Relaxed structures: Fm-3m Au(100) on P4/nmm LaOF(001)

2 cells of Au(100) on 1 of LaOF(001), with [010] along [100]; the film is strained by −1.3% and −1.3% in the plane and +2.0% along its normal. The learned potential PET-MAD placed the film on the substrate, for up to three pairs of terminations. DFT then relaxed up to 6 Å on each side of the interface, with the rest of the substrate held and the rest of the film rigid, and the same atoms of each slab alone.

The slab of P4/nmm LaOF(001) alone (8 F, 8 La and 8 O atoms), relaxed in r2SCAN+rVV10:
24
Lattice="4.0587 0 0 0 4.0587 0 0 0 35.84" pbc="T T F"
F 0.025 4.056 6.574
La 4.057 2.022 7.93
O 2.029 2.029 9.085
O 4.058 0.001 9.325
La 2.024 4.058 10.464
F 0 0 12.125
F 2.029 2.029 12.125
La 0 2.029 13.769
O 0 0 15.023
O 2.029 2.029 15.023
La 2.029 0 16.278
F 0 0 17.922
F 2.029 2.029 17.922
La 0 2.029 19.566
O 0 0 20.82
O 2.029 2.029 20.82
La 2.029 0 22.075
F 0 0 23.719
F 2.029 2.029 23.719
La 4.057 2.03 25.368
O 2.029 2.03 26.513
O 4.057 0.001 26.76
La 2.027 0 27.904
F 2.016 2.03 29.25
